Relaxed structures from a DFT study of Mn substituting for Cu at the (101)[010] symmetric tilt grain boundary in θ-CuAl2

They can include metastable forms and reference structures, such as a clean host or a free molecule. Learned potentials proposed many of the starting structures, and made any amorphous part.

A periodic cell (Al112Cu55Mn, net moment 2.5 μB), relaxed in r2SCAN with the first 28 atoms held:
168
Lattice="9.0021 -3.8423 0 6.0014 7.6847 0 0 0 26.5595" pbc="T T T"
Cu 6.043 -1.487 0
Al 4.078 0.1 0
Al 10.079 0.101 0
Al 1.006 0.968 0
Al 7.007 0.969 0
Cu 3.042 2.355 0
Cu 9.043 2.356 0
Al 7.079 3.943 0
Al 13.08 3.943 0
Al 4.006 4.811 0
Al 10.007 4.811 0
Cu 6.042 6.198 0
Al 8.067 -1.391 1.569
Al 5.066 2.451 1.569
Al 11.068 2.452 1.569
Al 8.067 6.294 1.569
Cu 8.968 -3.787 1.955
Cu 5.968 0.055 1.955
Cu 11.969 0.055 1.955
Cu 8.968 3.897 1.955
Cu 8.968 -3.787 24.604
Cu 5.968 0.055 24.604
Cu 11.969 0.055 24.604
Cu 8.968 3.897 24.604
Al 8.067 -1.391 24.991
Al 5.066 2.451 24.991
Al 11.068 2.452 24.991
Al 8.067 6.294 24.991
Al 2.1 1.591 2.366
Al 8.1 1.591 2.368
Al 5.103 5.432 2.366
Al 11.1 5.434 2.365
Al 3.968 0.086 3.505
Al 9.97 0.081 3.5
Al 6.968 3.929 3.511
Al 12.971 3.927 3.5
Cu 9.003 -2.248 3.808
Cu 5.999 1.596 3.811
Cu 12.005 1.594 3.804
Cu 9.004 5.432 3.817
Al 6.962 -0.752 4.17
Al 3.959 3.093 4.174
Al 9.96 3.084 4.177
Al 6.963 6.934 4.175
Al 2.049 1.591 5.358
Al 8.045 1.591 5.359
Al 5.052 5.441 5.369
Al 11.058 5.439 5.356
Cu 3.006 -0.751 5.696
Cu 9.007 -0.757 5.7
Cu 5.998 3.095 5.703
Cu 12.012 3.086 5.691
Al 8.051 -3.101 6.033
Al 11.058 0.742 6.023
Al 5.056 0.75 6.041
Al 8.055 4.589 6.057
Al 6.965 -0.754 7.219
Al 3.951 3.103 7.235
Al 9.968 3.082 7.214
Al 6.966 6.936 7.237
Cu 9.02 0.749 7.563
Cu 3.017 0.757 7.569
Cu 6.011 4.598 7.587
Cu 12 4.594 7.569
Al 3.971 -1.588 7.891
Al 9.965 -1.614 7.902
Al 6.967 2.244 7.897
Al 12.95 2.255 7.915
Al 8.038 -3.087 9.114
Al 11.06 0.725 9.1
Al 5.061 0.756 9.12
Al 8.052 4.609 9.12
Cu 6.027 -1.579 9.447
Cu 9.021 2.221 9.447
Cu 3.009 2.238 9.467
Cu 5.989 6.108 9.457
Al 8.048 -0.106 9.747
Al 2.038 -0.076 9.766
Al 5.039 3.744 9.764
Al 11.049 3.768 9.76
Al 3.918 -1.608 10.889
Al 9.909 -1.59 10.922
Al 6.925 2.239 10.923
Al 12.917 2.231 10.928
Cu 6.055 -0.071 11.334
Mn 9.041 3.744 11.307
Cu 3.047 3.767 11.335
Cu 6.055 7.615 11.334
Al 6.953 -2.452 11.729
Al 3.936 1.363 11.726
Al 9.947 1.388 11.749
Al 6.97 5.214 11.696
Al 10.914 3.696 13.222
Cu 8.972 -2.384 13.297
Al 4.995 -0.988 13.282
Al 10.993 -0.964 13.293
Cu 5.953 1.444 13.308
Cu 11.994 1.451 13.309
Al 7.992 2.836 13.283
Al 14.038 2.825 13.287
Al 4.943 3.704 13.343
Cu 8.965 5.303 13.284
Al 1.939 -0.116 13.364
Al 7.929 -0.133 13.373
Al 6.904 -2.504 14.837
Al 3.932 1.359 14.878
Al 9.949 1.358 14.867
Al 6.949 5.211 14.877
Cu 9.038 3.757 15.248
Cu 6.029 -0.09 15.262
Cu 3.051 3.756 15.262
Cu 6.022 7.611 15.26
Al 3.9 -1.617 15.644
Al 6.911 2.227 15.646
Al 9.919 -1.614 15.654
Al 12.914 2.232 15.657
Al 2.042 -0.103 16.788
Al 8.042 -0.108 16.791
Al 5.052 3.73 16.801
Al 11.042 3.733 16.792
Cu 6.003 -1.619 17.105
Cu 3.008 2.23 17.117
Cu 9.008 2.227 17.103
Cu 6.009 6.073 17.109
Al 8.042 -3.105 17.467
Al 5.048 0.731 17.474
Al 11.05 0.736 17.467
Al 8.048 4.574 17.47
Al 3.962 -1.612 18.661
Al 9.964 -1.607 18.661
Al 6.962 2.233 18.657
Al 12.965 2.232 18.66
Cu 3.002 0.733 18.991
Cu 9.003 0.737 18.989
Cu 6.005 4.58 18.994
Cu 12.005 4.577 18.99
Al 6.957 -0.763 19.328
Al 3.959 3.079 19.336
Al 9.96 3.078 19.329
Al 6.959 6.922 19.331
Al 8.046 -3.107 20.522
Al 5.046 0.734 20.525
Al 11.046 0.737 20.523
Al 8.048 4.576 20.522
Cu 2.999 -0.764 20.867
Cu 9 -0.764 20.866
Cu 6.001 3.078 20.868
Cu 12.001 3.078 20.867
Al 2.043 1.583 21.198
Al 8.044 1.583 21.197
Al 5.043 5.424 21.198
Al 11.044 5.425 21.197
Al 6.957 -0.761 22.387
Al 3.957 3.081 22.387
Al 9.959 3.08 22.388
Al 6.958 6.922 22.388
Cu 8.999 -2.258 22.748
Cu 12 1.585 22.75
Cu 8.999 5.427 22.749
Cu 5.998 1.585 22.75
Al 3.963 0.077 23.062
Al 9.964 0.077 23.061
Al 6.963 3.92 23.061
Al 12.966 3.919 23.06
Al 2.099 1.584 24.195
Al 8.101 1.584 24.195
Al 5.1 5.427 24.197
Al 11.102 5.428 24.195

A periodic cell (Al112Cu55Mn, net moment 2.9 μB), relaxed in r2SCAN with the first 28 atoms held:
168
Lattice="9.0021 -3.8423 0 6.0014 7.6847 0 0 0 26.5595" pbc="T T T"
Cu 6.043 -1.487 0
Al 4.078 0.1 0
Al 10.079 0.101 0
Al 1.006 0.968 0
Al 7.007 0.969 0
Cu 3.042 2.355 0
Cu 9.043 2.356 0
Al 7.079 3.943 0
Al 13.08 3.943 0
Al 4.006 4.811 0
Al 10.007 4.811 0
Cu 6.042 6.198 0
Al 8.067 -1.391 1.569
Al 5.066 2.451 1.569
Al 11.068 2.452 1.569
Al 8.067 6.294 1.569
Cu 8.968 -3.787 1.955
Cu 5.968 0.055 1.955
Cu 11.969 0.055 1.955
Cu 8.968 3.897 1.955
Cu 8.968 -3.787 24.604
Cu 5.968 0.055 24.604
Cu 11.969 0.055 24.604
Cu 8.968 3.897 24.604
Al 8.067 -1.391 24.991
Al 5.066 2.451 24.991
Al 11.068 2.452 24.991
Al 8.067 6.294 24.991
Al 2.098 1.59 2.368
Al 8.1 1.588 2.367
Al 5.098 5.431 2.367
Al 11.102 5.431 2.366
Al 3.967 0.081 3.504
Al 9.967 0.08 3.505
Al 6.967 3.923 3.504
Al 12.968 3.923 3.506
Cu 9 -2.255 3.817
Cu 6.001 1.588 3.812
Cu 11.999 1.589 3.812
Cu 9.003 5.432 3.809
Al 6.959 -0.756 4.175
Al 3.959 3.087 4.17
Al 9.957 3.085 4.175
Al 6.958 6.926 4.174
Al 2.049 1.591 5.364
Al 8.047 1.588 5.368
Al 5.047 5.43 5.361
Al 11.049 5.433 5.366
Cu 3.003 -0.76 5.695
Cu 9.005 -0.762 5.703
Cu 6.001 3.083 5.696
Cu 12.003 3.085 5.697
Al 8.048 -3.103 6.047
Al 5.052 0.741 6.038
Al 11.054 0.74 6.039
Al 8.049 4.583 6.033
Al 6.957 -0.752 7.236
Al 3.958 3.084 7.235
Al 9.958 3.091 7.232
Al 6.963 6.924 7.223
Cu 3.01 0.748 7.566
Cu 9.015 0.745 7.572
Cu 6.008 4.583 7.572
Cu 12.002 4.588 7.578
Al 3.963 -1.599 7.91
Al 9.964 -1.605 7.921
Al 6.968 2.234 7.904
Al 12.964 2.234 7.897
Al 8.047 -3.111 9.098
Al 5.052 0.748 9.094
Al 11.055 0.735 9.105
Al 8.057 4.58 9.093
Cu 6.014 -1.603 9.472
Cu 2.998 2.233 9.467
Cu 9.017 2.237 9.458
Cu 6.019 6.077 9.45
Al 2.047 -0.106 9.746
Al 8.044 -0.095 9.762
Al 5.049 3.739 9.76
Al 11.057 3.744 9.78
Al 3.912 -1.61 10.91
Al 9.911 -1.608 10.932
Al 6.919 2.242 10.914
Al 12.93 2.222 10.892
Cu 6.029 -0.057 11.321
Cu 3.065 3.781 11.319
Cu 9.043 3.772 11.315
Cu 6.055 7.585 11.312
Al 6.946 -2.437 11.723
Al 3.974 1.419 11.685
Al 9.964 1.389 11.698
Al 6.928 5.186 11.706
Mn 8.996 -2.398 13.282
Al 11.002 -0.952 13.283
Al 4.876 -0.849 13.282
Al 1.957 -0.134 13.3
Al 7.91 -0.137 13.293
Cu 5.989 1.489 13.285
Cu 11.962 1.477 13.284
Al 8.07 2.804 13.283
Al 13.966 2.89 13.282
Al 4.921 3.737 13.293
Al 10.923 3.734 13.296
Cu 8.953 5.292 13.283
Al 6.95 -2.439 14.852
Al 3.971 1.414 14.885
Al 9.962 1.385 14.87
Al 6.929 5.184 14.863
Cu 6.028 -0.056 15.25
Cu 3.061 3.782 15.251
Cu 9.042 3.772 15.254
Cu 6.051 7.586 15.258
Al 9.91 -1.605 15.633
Al 3.915 -1.61 15.653
Al 6.92 2.246 15.65
Al 12.932 2.224 15.672
Al 2.049 -0.108 16.811
Al 8.044 -0.095 16.802
Al 5.049 3.74 16.802
Al 11.06 3.746 16.781
Cu 6.015 -1.602 17.096
Cu 2.998 2.234 17.1
Cu 9.019 2.237 17.108
Cu 6.02 6.077 17.116
Al 8.043 -3.112 17.47
Al 5.049 0.748 17.474
Al 11.055 0.736 17.462
Al 8.054 4.579 17.473
Al 9.963 -1.605 18.644
Al 3.965 -1.599 18.657
Al 6.97 2.235 18.661
Al 12.969 2.237 18.668
Cu 3.006 0.744 18.995
Cu 9.015 0.745 18.991
Cu 6.007 4.581 18.99
Cu 12.001 4.588 18.986
Al 6.959 -0.752 19.331
Al 3.96 3.082 19.329
Al 9.96 3.092 19.333
Al 6.963 6.923 19.342
Al 8.044 -3.101 20.516
Al 5.048 0.74 20.523
Al 11.052 0.741 20.524
Al 8.044 4.584 20.53
Cu 3.002 -0.759 20.87
Cu 9.006 -0.761 20.861
Cu 6.001 3.084 20.868
Cu 12.004 3.085 20.866
Al 2.047 1.588 21.195
Al 8.045 1.585 21.194
Al 5.044 5.429 21.201
Al 11.048 5.431 21.196
Al 6.963 -0.758 22.387
Al 3.961 3.086 22.389
Al 9.96 3.085 22.386
Al 6.961 6.927 22.388
Cu 9.002 -2.255 22.744
Cu 6 1.586 22.748
Cu 11.999 1.589 22.75
Cu 9.003 5.431 22.752
Al 3.965 0.081 23.06
Al 9.965 0.079 23.061
Al 6.965 3.922 23.062
Al 12.967 3.924 23.058
Al 2.098 1.587 24.194
Al 8.1 1.585 24.195
Al 5.099 5.43 24.195
Al 11.103 5.429 24.196

A slab (Al112Cu55Mn, net moment 3.1 μB), relaxed in r2SCAN with the first 28 atoms held:
168
Lattice="9.0021 -3.8423 0 6.0014 7.6847 0 0 0 38.04" pbc="T T F"
Cu 5.957 0.001 16.125
Cu 11.958 0.001 16.125
Cu 8.958 3.843 16.125
Cu 14.96 3.843 16.125
Al 8.061 -1.443 16.526
Al 5.061 2.399 16.526
Al 11.062 2.399 16.526
Al 8.061 6.241 16.526
Cu 6.03 -1.553 18.077
Al 4.078 0.04 18.078
Al 10.079 0.041 18.078
Al 1.004 0.894 18.084
Al 7.005 0.895 18.084
Cu 3.03 2.289 18.077
Cu 9.031 2.29 18.077
Al 7.079 3.883 18.078
Al 13.08 3.883 18.078
Al 4.005 4.737 18.084
Al 10.006 4.737 18.084
Cu 6.03 6.132 18.077
Al 8.042 -1.456 19.645
Al 5.041 2.386 19.645
Al 11.043 2.386 19.645
Al 8.042 6.228 19.645
Cu 5.951 -0.002 20.035
Cu 11.953 -0.001 20.035
Cu 8.952 3.841 20.035
Cu 14.954 3.84 20.035
Al 7.315 -2.095 6.498
Al 4.315 1.747 6.498
Al 10.314 1.745 6.498
Al 7.316 5.589 6.498
Cu 5.97 -0.024 6.762
Cu 11.971 -0.024 6.762
Cu 8.97 3.818 6.762
Cu 14.971 3.819 6.762
Al 3.992 -1.566 7.145
Al 9.993 -1.566 7.145
Al 6.993 2.276 7.144
Al 12.993 2.276 7.147
Al 2.01 -0.077 8.305
Al 8.011 -0.077 8.305
Al 5.011 3.765 8.305
Al 11.011 3.766 8.305
Cu 5.997 -1.618 8.654
Cu 2.996 2.224 8.653
Cu 8.998 2.224 8.654
Cu 5.997 6.067 8.654
Al 8.015 -3.142 9.007
Al 5.015 0.7 9.007
Al 11.016 0.7 9.007
Al 8.015 4.542 9.007
Al 3.955 -1.642 10.179
Al 9.956 -1.642 10.179
Al 6.955 2.2 10.18
Al 12.957 2.2 10.179
Cu 2.979 0.693 10.529
Cu 8.981 0.692 10.529
Cu 5.98 4.535 10.529
Cu 11.981 4.535 10.529
Al 6.945 -0.801 10.855
Al 3.944 3.041 10.855
Al 9.945 3.041 10.856
Al 6.945 6.883 10.855
Al 8.027 -3.155 12.045
Al 5.026 0.688 12.045
Al 11.028 0.687 12.045
Al 8.027 4.53 12.046
Cu 2.983 -0.811 12.396
Cu 8.984 -0.811 12.396
Cu 5.983 3.032 12.397
Cu 11.984 3.031 12.396
Al 2.024 1.538 12.72
Al 8.026 1.538 12.721
Al 5.024 5.381 12.72
Al 11.026 5.381 12.72
Al 6.94 -0.814 13.909
Al 3.939 3.029 13.909
Al 9.94 3.029 13.909
Al 6.939 6.872 13.908
Cu 8.982 -2.309 14.27
Cu 5.982 1.533 14.27
Cu 11.983 1.534 14.27
Cu 8.982 5.376 14.27
Al 3.949 0.021 14.591
Al 9.95 0.021 14.591
Al 6.949 3.863 14.592
Al 12.951 3.864 14.591
Al 2.082 1.532 15.719
Al 8.084 1.532 15.72
Al 5.083 5.375 15.72
Al 11.084 5.375 15.72
Al 2.079 1.534 20.45
Al 8.08 1.534 20.45
Al 5.082 5.375 20.45
Al 11.08 5.375 20.448
Al 3.946 0.029 21.574
Al 9.947 0.027 21.575
Al 6.947 3.871 21.577
Al 12.947 3.873 21.572
Cu 8.982 -2.306 21.891
Cu 5.982 1.535 21.893
Cu 11.983 1.536 21.889
Cu 8.983 5.375 21.897
Al 6.945 -0.811 22.248
Al 3.942 3.033 22.248
Al 9.944 3.03 22.251
Al 6.945 6.876 22.251
Al 2.033 1.531 23.428
Al 8.033 1.531 23.432
Al 5.038 5.38 23.434
Al 11.042 5.377 23.431
Cu 2.992 -0.813 23.774
Cu 8.989 -0.813 23.779
Cu 5.983 3.031 23.775
Cu 11.991 3.028 23.77
Al 8.03 -3.159 24.116
Al 5.042 0.683 24.12
Al 11.034 0.687 24.112
Al 8.038 4.526 24.129
Al 6.955 -0.815 25.312
Al 3.941 3.039 25.303
Al 9.952 3.024 25.309
Al 6.952 6.877 25.307
Cu 2.998 0.691 25.633
Cu 8.992 0.695 25.642
Cu 5.991 4.531 25.642
Cu 11.978 4.526 25.643
Al 3.952 -1.657 25.981
Al 9.956 -1.663 25.98
Al 6.954 2.187 25.983
Al 12.938 2.191 25.988
Al 8.033 -3.146 27.166
Al 5.047 0.688 27.184
Al 11.041 0.679 27.168
Al 8.034 4.541 27.195
Cu 6.016 -1.653 27.504
Cu 3 2.18 27.503
Cu 9.005 2.175 27.526
Cu 5.984 6.046 27.488
Al 8.039 -0.172 27.847
Al 2.027 -0.143 27.846
Al 5.03 3.682 27.837
Al 11.032 3.696 27.867
Al 3.977 -1.655 29.011
Al 9.971 -1.646 29.038
Al 6.95 2.149 29.028
Al 13.004 2.168 29.054
Cu 5.996 -0.154 29.398
Cu 2.999 3.705 29.369
Mn 8.983 3.699 29.434
Cu 6.006 7.553 29.372
Al 7.009 -2.436 29.745
Al 3.965 1.384 29.727
Al 6.938 5.238 29.709
Al 10.004 1.387 29.769
Al 1.98 -0.081 30.922
Al 8 -0.091 30.932
Al 4.971 3.712 30.945
Al 11.056 3.723 30.86
Cu 9.034 -2.388 31.285
Cu 5.979 1.419 31.296
Cu 12.061 1.423 31.3
Cu 9.01 5.302 31.264
Al 10.736 -0.664 31.543
Al 7.646 3.152 31.492
Al 13.698 3.222 31.546
Al 4.647 -0.624 31.557

A slab (Al112Cu55Mn, net moment 3.6 μB), relaxed in r2SCAN with the first 28 atoms held:
168
Lattice="9.0021 -3.8423 0 6.0014 7.6847 0 0 0 38.04" pbc="T T F"
Cu 5.957 0.001 16.125
Cu 11.958 0.001 16.125
Cu 8.958 3.843 16.125
Cu 14.96 3.843 16.125
Al 8.061 -1.443 16.526
Al 5.061 2.399 16.526
Al 11.062 2.399 16.526
Al 8.061 6.241 16.526
Cu 6.03 -1.553 18.077
Al 4.078 0.04 18.078
Al 10.079 0.041 18.078
Al 1.004 0.894 18.084
Al 7.005 0.895 18.084
Cu 3.03 2.289 18.077
Cu 9.031 2.29 18.077
Al 7.079 3.883 18.078
Al 13.08 3.883 18.078
Al 4.005 4.737 18.084
Al 10.006 4.737 18.084
Cu 6.03 6.132 18.077
Al 8.042 -1.456 19.645
Al 5.041 2.386 19.645
Al 11.043 2.386 19.645
Al 8.042 6.228 19.645
Cu 5.951 -0.002 20.035
Cu 11.953 -0.001 20.035
Cu 8.952 3.841 20.035
Cu 14.954 3.84 20.035
Al 7.292 -2.096 6.503
Al 4.24 1.642 6.519
Al 10.292 1.56 6.477
Mn 8.965 3.758 6.5
Al 7.279 5.666 6.472
Cu 5.956 -0.057 6.776
Cu 3.029 3.768 6.776
Cu 14.941 3.851 6.782
Al 3.987 -1.56 7.15
Al 10.01 -1.544 7.118
Al 6.96 2.196 7.108
Al 12.994 2.243 7.13
Al 1.986 -0.057 8.322
Al 8.018 -0.088 8.313
Al 5.032 3.732 8.307
Al 11.009 3.748 8.28
Cu 9.004 2.23 8.61
Cu 5.993 -1.62 8.678
Cu 2.996 2.213 8.686
Cu 5.984 6.076 8.655
Al 8.005 4.535 8.921
Al 7.998 -3.136 9.018
Al 5.025 0.69 9.029
Al 11.025 0.686 9.012
Al 3.934 -1.665 10.181
Al 9.952 -1.646 10.186
Al 6.973 2.211 10.164
Al 12.948 2.198 10.173
Cu 2.982 0.683 10.543
Cu 8.987 0.702 10.522
Cu 5.993 4.536 10.515
Cu 11.969 4.527 10.531
Al 9.95 3.031 10.838
Al 6.951 -0.804 10.86
Al 3.948 3.042 10.866
Al 6.945 6.879 10.859
Al 8.027 -3.157 12.043
Al 11.029 0.688 12.05
Al 8.038 4.524 12.034
Al 5.03 0.687 12.052
Cu 2.984 -0.816 12.401
Cu 8.985 -0.807 12.395
Cu 5.991 3.033 12.39
Cu 11.987 3.028 12.398
Al 2.023 1.536 12.726
Al 8.029 1.541 12.718
Al 5.028 5.378 12.713
Al 11.029 5.378 12.722
Al 6.94 -0.81 13.908
Al 3.944 3.03 13.907
Al 9.944 3.028 13.911
Al 6.94 6.87 13.911
Cu 8.981 -2.308 14.269
Cu 5.984 1.536 14.271
Cu 11.987 1.533 14.272
Cu 8.984 5.374 14.27
Al 3.949 0.023 14.592
Al 9.95 0.023 14.592
Al 6.952 3.864 14.587
Al 12.951 3.864 14.592
Al 2.081 1.534 15.718
Al 8.084 1.534 15.719
Al 5.086 5.374 15.72
Al 11.085 5.375 15.72
Al 2.079 1.534 20.45
Al 8.081 1.533 20.449
Al 5.079 5.376 20.45
Al 11.08 5.376 20.45
Al 3.946 0.029 21.576
Al 9.948 0.029 21.575
Al 6.947 3.872 21.575
Al 12.948 3.872 21.576
Cu 8.983 -2.308 21.893
Cu 5.983 1.534 21.893
Cu 11.985 1.534 21.894
Cu 8.983 5.376 21.894
Al 6.944 -0.811 22.249
Al 3.943 3.031 22.249
Al 9.945 3.031 22.249
Al 6.944 6.873 22.25
Al 2.036 1.533 23.433
Al 8.038 1.533 23.433
Al 5.037 5.375 23.434
Al 11.038 5.376 23.434
Cu 2.989 -0.813 23.775
Cu 8.991 -0.814 23.775
Cu 5.99 3.029 23.775
Cu 11.991 3.029 23.776
Al 8.038 -3.156 24.121
Al 5.038 0.686 24.121
Al 11.039 0.686 24.121
Al 8.038 4.528 24.121
Al 6.953 -0.808 25.311
Al 3.953 3.035 25.311
Al 9.954 3.035 25.311
Al 6.953 6.877 25.311
Cu 2.991 0.691 25.639
Cu 8.993 0.691 25.639
Cu 5.992 4.533 25.639
Cu 11.994 4.534 25.639
Al 3.956 -1.652 25.987
Al 9.958 -1.652 25.986
Al 6.957 2.19 25.986
Al 12.958 2.19 25.987
Al 8.045 -3.146 27.167
Al 5.044 0.697 27.167
Al 11.046 0.696 27.167
Al 8.045 4.539 27.167
Cu 6.007 -1.655 27.507
Cu 3.006 2.188 27.507
Cu 9.008 2.188 27.507
Cu 6.007 6.03 27.507
Al 2.038 -0.154 27.849
Al 8.04 -0.154 27.849
Al 5.039 3.688 27.849
Al 11.04 3.688 27.849
Al 3.979 -1.653 29.033
Al 9.981 -1.653 29.033
Al 6.98 2.189 29.033
Al 12.982 2.189 29.033
Cu 5.995 -0.124 29.372
Cu 2.994 3.718 29.372
Cu 8.996 3.718 29.372
Cu 5.995 7.561 29.372
Al 6.978 -2.428 29.732
Al 3.978 1.414 29.732
Al 9.979 1.413 29.732
Al 6.978 5.256 29.732
Al 1.999 -0.079 30.885
Al 8 -0.08 30.886
Al 4.999 3.763 30.886
Al 11.001 3.763 30.885
Cu 9.023 -2.377 31.268
Cu 6.022 1.465 31.268
Cu 12.024 1.465 31.267
Cu 9.023 5.307 31.268
Al 4.678 -0.602 31.532
Al 10.68 -0.602 31.533
Al 7.678 3.241 31.533
Al 13.68 3.241 31.532

A slab (Al112Cu55Mn, net moment 3.7 μB), relaxed in r2SCAN with the first 28 atoms held:
168
Lattice="9.0021 -3.8423 0 6.0014 7.6847 0 0 0 38.04" pbc="T T F"
Cu 5.957 0.001 16.125
Cu 11.958 0.001 16.125
Cu 8.958 3.843 16.125
Cu 14.96 3.843 16.125
Al 8.061 -1.443 16.526
Al 5.061 2.399 16.526
Al 11.062 2.399 16.526
Al 8.061 6.241 16.526
Cu 6.03 -1.553 18.077
Al 4.078 0.04 18.078
Al 10.079 0.041 18.078
Al 1.004 0.894 18.084
Al 7.005 0.895 18.084
Cu 3.03 2.289 18.077
Cu 9.031 2.29 18.077
Al 7.079 3.883 18.078
Al 13.08 3.883 18.078
Al 4.005 4.737 18.084
Al 10.006 4.737 18.084
Cu 6.03 6.132 18.077
Al 8.042 -1.456 19.645
Al 5.041 2.386 19.645
Al 11.043 2.386 19.645
Al 8.042 6.228 19.645
Cu 5.951 -0.002 20.035
Cu 11.953 -0.001 20.035
Cu 8.952 3.841 20.035
Cu 14.954 3.84 20.035
Al 7.331 -2.058 6.475
Al 4.317 1.724 6.509
Al 7.416 5.721 6.481
Al 10.242 1.557 6.624
Cu 5.982 -0.021 6.763
Cu 3.019 3.799 6.78
Cu 14.939 3.85 6.765
Al 10.016 -1.54 7.119
Al 3.961 -1.459 7.196
Al 6.973 2.235 7.25
Al 12.939 2.295 7.171
Al 8.045 -0.089 8.297
Al 1.944 -0.013 8.349
Al 5.033 3.787 8.281
Al 10.947 3.774 8.318
Cu 5.979 -1.629 8.635
Cu 9.009 2.244 8.609
Cu 6.002 6.08 8.63
Cu 3.012 2.228 8.671
Al 8.018 4.513 8.868
Al 7.996 -3.126 8.997
Al 5.034 0.699 9.029
Al 11.058 0.689 9.088
Al 3.943 -1.668 10.178
Al 9.953 -1.656 10.186
Al 6.987 2.216 10.172
Al 12.978 2.227 10.184
Cu 2.99 0.684 10.537
Cu 8.984 0.689 10.521
Cu 5.995 4.546 10.505
Cu 11.982 4.54 10.535
Al 6.953 -0.81 10.845
Al 9.945 3.04 10.844
Al 3.949 3.048 10.86
Al 6.939 6.886 10.865
Al 5.031 0.679 12.045
Al 8.036 4.526 12.026
Al 8.024 -3.153 12.05
Al 11.019 0.693 12.054
Cu 2.986 -0.817 12.398
Cu 8.985 -0.809 12.403
Cu 5.988 3.034 12.377
Cu 11.986 3.033 12.402
Al 2.021 1.536 12.718
Al 8.032 1.539 12.717
Al 5.027 5.38 12.708
Al 11.035 5.381 12.728
Al 6.943 -0.811 13.915
Al 3.945 3.029 13.907
Al 9.943 3.027 13.911
Al 6.941 6.873 13.905
Cu 8.984 -2.309 14.273
Cu 5.981 1.535 14.262
Cu 11.989 1.532 14.271
Cu 8.984 5.372 14.264
Al 3.949 0.021 14.593
Al 9.948 0.023 14.596
Al 6.954 3.86 14.578
Al 12.954 3.862 14.594
Al 2.084 1.532 15.721
Al 8.08 1.536 15.718
Al 5.09 5.369 15.718
Al 11.085 5.375 15.721
Al 2.077 1.535 20.451
Al 8.08 1.534 20.453
Al 5.079 5.375 20.452
Al 11.079 5.377 20.451
Al 3.946 0.029 21.581
Al 9.947 0.027 21.577
Al 6.948 3.868 21.579
Al 12.946 3.872 21.579
Cu 8.981 -2.309 21.894
Cu 5.98 1.534 21.893
Cu 11.981 1.535 21.893
Cu 8.981 5.379 21.893
Al 6.94 -0.812 22.248
Al 3.937 3.028 22.248
Al 9.942 3.034 22.247
Al 6.942 6.875 22.254
Al 2.032 1.534 23.443
Al 8.028 1.536 23.431
Al 5.027 5.375 23.438
Al 11.03 5.379 23.443
Cu 2.985 -0.814 23.781
Cu 8.983 -0.815 23.774
Cu 5.979 3.03 23.777
Cu 11.984 3.034 23.777
Al 8.032 -3.156 24.125
Al 5.03 0.685 24.124
Al 11.035 0.684 24.116
Al 8.025 4.53 24.117
Al 6.943 -0.809 25.317
Al 3.944 3.029 25.323
Al 9.943 3.042 25.302
Al 6.948 6.874 25.312
Cu 8.98 0.693 25.629
Cu 5.983 4.53 25.648
Cu 2.986 0.684 25.655
Cu 11.986 4.538 25.651
Al 3.943 -1.657 26.006
Al 9.949 -1.654 25.99
Al 6.937 2.188 25.985
Al 12.95 2.198 25.986
Al 11.059 0.679 27.107
Al 8.033 -3.134 27.182
Al 5.041 0.702 27.19
Al 8.028 4.53 27.197
Cu 5.994 -1.645 27.53
Cu 2.995 2.179 27.529
Cu 8.978 2.211 27.482
Cu 5.988 6.037 27.503
Al 2.038 -0.162 27.867
Al 8.022 -0.139 27.852
Al 5.044 3.674 27.87
Al 11.013 3.699 27.856
Al 12.961 2.197 29.048
Al 3.975 -1.654 29.077
Al 9.964 -1.634 29.059
Al 6.994 2.21 29.128
Cu 5.995 -0.099 29.405
Cu 2.978 3.718 29.39
Cu 8.969 3.685 29.448
Cu 5.999 7.565 29.376
Al 10.005 1.347 29.522
Al 7.012 -2.405 29.743
Al 6.977 5.286 29.696
Al 3.997 1.429 29.762
Al 2.015 -0.094 30.9
Al 4.84 3.841 30.945
Al 11.056 3.839 30.857
Al 7.943 -0.113 30.955
Cu 9.05 -2.387 31.282
Cu 6.05 1.516 31.347
Cu 11.897 1.544 31.323
Cu 9.042 5.287 31.328
Al 13.714 3.216 31.529
Al 4.679 -0.571 31.564
Al 10.552 -0.469 31.585
Al 7.28 3.631 31.748
Mn 9.282 2.053 31.865
